Relaxed point defects in Cs2Ba4CuZn4Si29 (I-4)

Each is one defect in a periodic cell, named by the atoms that it adds and removes. Nearby atoms may have rearranged, and its site needn't be the most stable one. Unless it was free, the lattice is the bulk crystal's, which may come from another functional.

One Cs vacancy (Ba8Cs3Cu2Si58Zn8), relaxed in r2SCAN:
79
Lattice="10.6511 0 0 10.6511 -10.6511 0 21.3022 0 -15.099" pbc="T T T"
Cs 26.628 -5.326 -15.076
Si 21.302 0 -15.093
Si 37.267 -9.412 -15.019
Si 26.64 -1.239 -15.019
Si 29.979 -7.401 -14.205
Zn 33.977 -7.381 -14.213
Zn 29.93 -3.27 -14.213
Si 33.927 -3.25 -14.205
Si 31.948 -8.663 -13.679
Si 21.307 -1.988 -13.679
Ba 34.683 -10.643 -13.24
Ba 29.224 -0.008 -13.24
Si 26.624 -8.661 -12.691
Si 26.632 -1.99 -12.691
Si 24.632 -7.397 -12.186
Si 28.652 -7.399 -12.205
Si 24.604 -3.252 -12.205
Si 28.624 -3.254 -12.186
Si 31.934 -9.421 -11.409
Si 21.321 -1.23 -11.409
Cu 15.977 0 -11.324
Si 25.398 -5.344 -11.24
Si 27.857 -5.307 -11.24
Si 29.882 -8.655 -10.462
Si 23.374 -1.996 -10.462
Si 23.376 -8.627 -10.444
Si 19.229 -2.024 -10.444
Si 28.617 -10.647 -9.958
Si 24.638 -0.004 -9.958
Ba 26.636 -8.055 -9.408
Ba 15.968 -2.596 -9.408
Si 24.64 -5.33 -8.97
Si 28.616 -5.321 -8.97
Si 23.378 -7.3 -8.443
Zn 29.898 -7.349 -8.436
Si 19.227 -3.351 -8.443
Zn 23.358 -3.302 -8.436
Si 27.867 -10.639 -7.629
Si 26.628 -5.326 -7.555
Si 14.737 -0.012 -7.629
Cs 21.302 0 -7.573
Si 21.315 -6.563 -7.476
Si 21.29 -4.089 -7.476
Zn 24.598 -8.588 -6.675
Si 28.603 -8.574 -6.658
Si 14.001 -2.077 -6.658
Zn 18.007 -2.063 -6.675
Si 15.981 -7.311 -6.133
Si 15.972 -3.34 -6.133
Ba 18.707 -5.32 -5.706
Ba 23.898 -5.331 -5.706
Si 21.311 -7.307 -5.143
Si 10.642 -3.344 -5.143
Si 19.288 -8.573 -4.66
Si 12.665 -2.078 -4.66
Si 23.296 -8.576 -4.637
Si 8.657 -2.075 -4.637
Si 15.996 -6.553 -3.861
Si 15.957 -4.098 -3.861
Cu 10.651 -5.326 -3.775
Cs 5.326 0 -3.775
Si 22.529 -10.631 -3.688
Si 9.424 -0.02 -3.688
Si 13.898 -7.34 -2.889
Si 18.052 -7.319 -2.913
Si 7.404 -3.311 -2.889
Si 13.902 -3.332 -2.913
Si 12.633 -5.317 -2.407
Si 19.321 -5.334 -2.407
Ba 10.646 -7.921 -1.844
Ba 10.656 -2.73 -1.844
Si 23.288 -10.647 -1.416
Si 8.665 -0.004 -1.416
Si 13.899 -8.676 -0.891
Zn 18.04 -8.621 -0.874
Zn 3.263 -2.03 -0.874
Si 7.403 -1.975 -0.891
Si 9.414 -5.338 -0.074
Si 11.888 -5.313 -0.074

One Ba vacancy (Ba7Cs4Cu2Si58Zn8), relaxed in r2SCAN:
79
Lattice="10.6511 0 0 10.6511 -10.6511 0 21.3022 0 -15.099" pbc="T T T"
Si 37.263 -9.418 -15.028
Si 26.651 -1.253 -15.028
Si 29.993 -7.403 -14.218
Zn 33.97 -7.37 -14.238
Zn 29.936 -3.271 -14.243
Si 33.915 -3.242 -14.232
Si 31.948 -8.699 -13.705
Si 31.955 -2.009 -13.712
Ba 24.024 -0.012 -13.274
Ba 29.243 -0.02 -13.266
Si 26.619 -8.673 -12.699
Si 26.635 -1.993 -12.696
Si 24.631 -7.399 -12.196
Si 28.649 -7.409 -12.22
Si 24.604 -3.262 -12.221
Si 28.624 -3.257 -12.184
Si 31.938 -9.43 -11.424
Cs 31.949 -5.322 -11.351
Si 21.325 -1.234 -11.431
Cu 26.63 -0.005 -11.334
Si 25.401 -5.348 -11.236
Si 27.859 -5.309 -11.236
Si 29.884 -8.66 -10.467
Si 23.374 -1.999 -10.467
Si 23.379 -8.636 -10.445
Si 19.231 -2.017 -10.439
Si 28.612 -10.645 -9.966
Si 24.647 -0.011 -9.969
Ba 26.638 -8.058 -9.405
Ba 15.968 -2.6 -9.4
Si 17.968 -5.321 -8.963
Si 24.643 -5.334 -8.963
Zn 19.25 -7.354 -8.423
Si 23.377 -7.301 -8.437
Si 19.232 -3.351 -8.434
Zn 23.361 -3.299 -8.419
Si 27.873 -10.64 -7.633
Si 14.74 -0.014 -7.634
Si 21.318 -6.552 -7.454
Si 15.981 -5.327 -7.548
Cs 21.303 -0.015 -7.544
Si 21.29 -4.074 -7.428
Zn 24.597 -8.592 -6.668
Si 28.608 -8.575 -6.655
Zn 18.012 -2.055 -6.658
Si 14.002 -2.072 -6.645
Si 15.983 -7.312 -6.131
Si 15.975 -3.341 -6.13
Ba 18.704 -5.313 -5.674
Ba 23.906 -5.324 -5.677
Si 21.312 -7.319 -5.127
Si 10.65 -3.333 -5.066
Si 19.284 -8.593 -4.647
Si 23.299 -8.587 -4.626
Si 8.663 -2.083 -4.621
Si 12.672 -2.081 -4.633
Si 15.996 -6.553 -3.858
Si 15.968 -4.091 -3.851
Cs 5.33 -0.013 -3.76
Si 22.527 -10.65 -3.68
Cu 10.65 -5.31 -3.743
Si 9.443 -0.047 -3.677
Si 13.889 -7.327 -2.889
Si 18.053 -7.32 -2.913
Si 7.432 -3.309 -2.888
Si 13.899 -3.32 -2.92
Si 12.617 -5.269 -2.415
Si 19.328 -5.317 -2.406
Ba 10.649 -7.945 -1.849
Si 8.686 -0.041 -1.424
Si 12.626 -0.034 -1.43
Si 13.889 -8.695 -0.912
Zn 18.049 -8.651 -0.894
Si 7.424 -1.991 -0.891
Zn 13.898 -2.042 -0.889
Si 9.419 -5.324 -0.113
Si 11.862 -5.273 -0.125
Cs 15.978 -5.317 -0.013
Si 10.657 -0.068 -0.037

One Cu vacancy (Ba8Cs4CuSi58Zn8, net moment 0.9 μB), relaxed in r2SCAN:
79
Lattice="10.6511 0 0 10.6511 -10.6511 0 21.3022 0 -15.099" pbc="T T T"
Si 37.267 -9.409 -15.022
Cs 26.628 -5.326 -14.959
Si 26.639 -1.242 -15.022
Si 29.974 -7.424 -14.205
Zn 33.971 -7.402 -14.211
Si 23.282 -3.227 -14.205
Zn 29.936 -3.249 -14.211
Si 31.943 -8.676 -13.695
Si 21.313 -1.975 -13.695
Ba 34.687 -10.643 -13.247
Ba 29.22 -0.008 -13.247
Si 26.621 -8.681 -12.688
Si 26.635 -1.97 -12.688
Si 24.64 -7.405 -12.185
Si 28.634 -7.408 -12.206
Si 24.621 -3.243 -12.206
Si 28.616 -3.246 -12.185
Si 31.933 -9.424 -11.416
Si 21.323 -1.227 -11.416
Cs 21.302 -5.326 -11.324
Cu 15.977 0 -11.324
Si 25.4 -5.346 -11.232
Si 27.855 -5.305 -11.232
Si 29.873 -8.663 -10.464
Si 23.382 -1.988 -10.464
Si 23.384 -8.645 -10.443
Si 19.22 -2.006 -10.443
Si 28.598 -10.644 -9.96
Si 24.658 -0.007 -9.96
Ba 26.636 -8.059 -9.402
Ba 15.969 -2.592 -9.402
Si 17.952 -5.315 -8.954
Si 24.652 -5.336 -8.954
Si 23.401 -7.305 -8.444
Zn 29.877 -7.343 -8.438
Si 19.203 -3.346 -8.444
Zn 23.379 -3.308 -8.438
Cs 21.302 0 -7.69
Si 27.87 -10.639 -7.626
Si 14.735 -0.012 -7.626
Si 21.317 -6.581 -7.54
Si 15.977 -5.326 -7.53
Si 21.288 -4.07 -7.54
Zn 24.619 -8.582 -6.672
Si 28.601 -8.563 -6.671
Si 14.004 -2.089 -6.671
Zn 17.985 -2.069 -6.672
Si 15.989 -7.292 -6.136
Si 15.965 -3.359 -6.136
Ba 18.855 -5.317 -5.589
Ba 23.749 -5.334 -5.589
Si 21.319 -7.617 -5.393
Si 21.285 -3.034 -5.393
Si 19.291 -8.617 -4.693
Si 12.662 -2.034 -4.693
Si 23.321 -8.603 -4.643
Si 8.632 -2.048 -4.643
Si 16.002 -6.55 -3.877
Si 15.952 -4.102 -3.877
Cs 5.326 0 -3.775
Si 22.526 -10.626 -3.672
Si 9.427 -0.025 -3.672
Si 13.942 -7.337 -2.857
Si 18.024 -7.345 -2.906
Si 7.36 -3.315 -2.857
Si 13.929 -3.306 -2.906
Si 12.943 -5.309 -2.157
Si 19.011 -5.342 -2.157
Ba 10.642 -7.773 -1.96
Ba 10.66 -2.878 -1.96
Si 23.269 -10.639 -1.414
Si 8.685 -0.012 -1.414
Si 13.888 -8.678 -0.879
Zn 18.046 -8.642 -0.877
Zn 3.257 -2.009 -0.877
Si 7.414 -1.973 -0.879
Si 9.396 -5.34 -0.01
Si 11.907 -5.311 -0.01
Si 10.651 0 -0.02

One Zn vacancy (Ba8Cs4Cu2Si58Zn7, net moment 0.2 μB), relaxed in r2SCAN:
79
Lattice="10.6511 0 0 10.6511 -10.6511 0 21.3022 0 -15.099" pbc="T T T"
Si 31.943 -10.634 -15.084
Cs 37.256 -5.34 -15.076
Si 37.288 -9.456 -15.036
Si 26.637 -1.269 -15.019
Si 29.986 -7.405 -14.197
Zn 29.927 -3.255 -14.216
Si 33.912 -3.243 -14.195
Si 31.964 -8.638 -13.679
Si 21.307 -1.97 -13.67
Ba 34.665 -10.554 -13.26
Ba 29.201 -0.002 -13.238
Si 26.592 -8.635 -12.687
Si 26.622 -1.967 -12.691
Si 24.622 -7.392 -12.163
Si 28.634 -7.384 -12.215
Si 24.621 -3.235 -12.212
Si 28.615 -3.232 -12.185
Si 31.925 -9.406 -11.419
Si 21.318 -1.208 -11.403
Cu 37.263 -10.637 -11.336
Cs 21.319 -5.328 -11.326
Si 25.395 -5.355 -11.234
Si 27.851 -5.292 -11.238
Si 29.867 -8.641 -10.466
Si 23.377 -1.979 -10.466
Si 23.375 -8.631 -10.43
Si 19.216 -1.996 -10.436
Si 28.589 -10.625 -9.964
Si 35.297 -10.647 -9.958
Ba 26.641 -8.055 -9.368
Ba 15.964 -2.576 -9.403
Si 17.963 -5.307 -8.966
Si 24.637 -5.325 -8.961
Zn 19.244 -7.339 -8.429
Si 23.381 -7.303 -8.426
Si 19.224 -3.333 -8.434
Zn 23.357 -3.292 -8.432
Si 27.873 -10.635 -7.625
Cs 31.945 -10.645 -7.563
Si 15.978 -5.316 -7.55
Si 14.74 -0.008 -7.624
Si 21.312 -6.56 -7.467
Si 21.294 -4.084 -7.473
Si 17.968 -8.564 -6.666
Zn 24.606 -8.592 -6.67
Si 13.993 -2.079 -6.675
Zn 18.009 -2.058 -6.679
Si 15.991 -7.307 -6.133
Si 15.972 -3.334 -6.14
Ba 18.721 -5.313 -5.694
Ba 23.896 -5.335 -5.701
Si 21.31 -7.296 -5.128
Si 10.653 -3.366 -5.13
Si 19.291 -8.562 -4.656
Si 12.671 -2.09 -4.666
Si 23.283 -8.583 -4.649
Si 8.666 -2.083 -4.645
Si 16.007 -6.544 -3.863
Si 15.964 -4.096 -3.868
Cs 16.045 -0.056 -3.898
Si 22.513 -10.645 -3.715
Cu 10.658 -5.333 -3.746
Si 9.415 -0.015 -3.698
Si 13.907 -7.365 -2.919
Si 18.057 -7.311 -2.905
Si 7.41 -3.32 -2.891
Si 13.909 -3.339 -2.917
Si 12.637 -5.321 -2.373
Si 19.325 -5.337 -2.397
Ba 10.622 -2.7 -1.879
Ba 10.71 -7.905 -1.806
Si 12.61 -0.062 -1.452
Si 19.311 -10.648 -1.421
Si 14.076 -8.916 -1.161
Zn 18.055 -8.616 -0.881
Zn 13.916 -2.055 -0.88
Si 7.408 -1.984 -0.89
Si 9.402 -5.335 -0.075
Si 11.872 -5.287 -0.063

One Si vacancy (Ba8Cs4Cu2Si57Zn8, net moment 0.7 μB), relaxed in r2SCAN:
79
Lattice="10.6511 0 0 10.6511 -10.6511 0 21.3022 0 -15.099" pbc="T T T"
Si 21.315 -0.023 -15.087
Si 37.279 -9.427 -15.04
Si 26.643 -1.252 -15.03
Si 29.988 -7.411 -14.212
Zn 33.994 -7.388 -14.236
Zn 29.938 -3.28 -14.216
Si 33.95 -3.263 -14.231
Si 31.965 -8.678 -13.678
Si 21.326 -2.008 -13.681
Ba 34.718 -10.648 -13.256
Ba 29.222 -0.022 -13.251
Si 26.65 -8.686 -12.711
Si 26.64 -1.974 -12.698
Si 24.674 -7.406 -12.226
Si 28.661 -7.41 -12.211
Si 24.639 -3.261 -12.237
Si 28.623 -3.244 -12.189
Si 31.975 -9.444 -11.418
Si 21.337 -1.243 -11.415
Si 25.425 -5.352 -11.261
Cs 21.317 -5.317 -11.283
Cu 15.993 -0.003 -11.326
Si 27.883 -5.306 -11.228
Si 29.916 -8.684 -10.489
Si 23.434 -8.635 -10.463
Si 23.406 -2.007 -10.492
Si 19.217 -1.99 -10.45
Si 28.605 -10.627 -9.951
Si 24.669 -0.026 -9.963
Ba 26.593 -8.077 -9.417
Ba 15.973 -2.593 -9.4
Si 24.632 -5.388 -8.996
Si 17.999 -5.29 -8.951
Zn 29.777 -7.412 -8.453
Si 23.343 -7.339 -8.491
Zn 23.405 -3.305 -8.465
Si 19.176 -3.249 -8.419
Si 27.866 -10.626 -7.617
Cs 21.325 -10.458 -7.561
Si 14.729 -0.019 -7.619
Si 26.633 -5.34 -7.547
Si 21.287 -3.555 -7.46
Zn 24.569 -8.595 -6.672
Si 14.001 -2.101 -6.661
Si 17.977 -8.588 -6.609
Zn 17.95 -2.04 -6.633
Si 15.989 -7.316 -6.135
Si 15.951 -3.374 -6.125
Ba 23.755 -5.392 -5.826
Ba 18.767 -5.328 -5.734
Si 10.613 -3.247 -5.137
Si 21.265 -7.334 -4.967
Si 19.273 -8.603 -4.582
Si 23.251 -8.59 -4.606
Si 8.593 -2.073 -4.595
Si 12.684 -2.091 -4.646
Si 15.992 -6.564 -3.869
Si 15.942 -4.128 -3.864
Cu 21.283 -5.305 -3.814
Cs 5.314 -0.012 -3.745
Si 9.414 -0.046 -3.66
Si 11.869 -0.008 -3.68
Si 13.894 -7.355 -2.907
Si 18.036 -7.322 -2.891
Si 13.896 -3.358 -2.918
Si 18.033 -3.334 -2.871
Si 12.616 -5.334 -2.458
Si 19.323 -5.34 -2.426
Ba 10.654 -7.939 -1.768
Ba 10.656 -2.749 -1.844
Si 8.669 -0.029 -1.393
Si 12.646 -0.009 -1.415
Si 13.908 -8.68 -0.897
Zn 18.046 -8.633 -0.867
Si 7.408 -2.005 -0.868
Zn 13.927 -2.045 -0.887
Si 9.42 -5.342 -0.086
Si 11.895 -5.323 -0.102
Cs 5.336 -5.324 -0.005
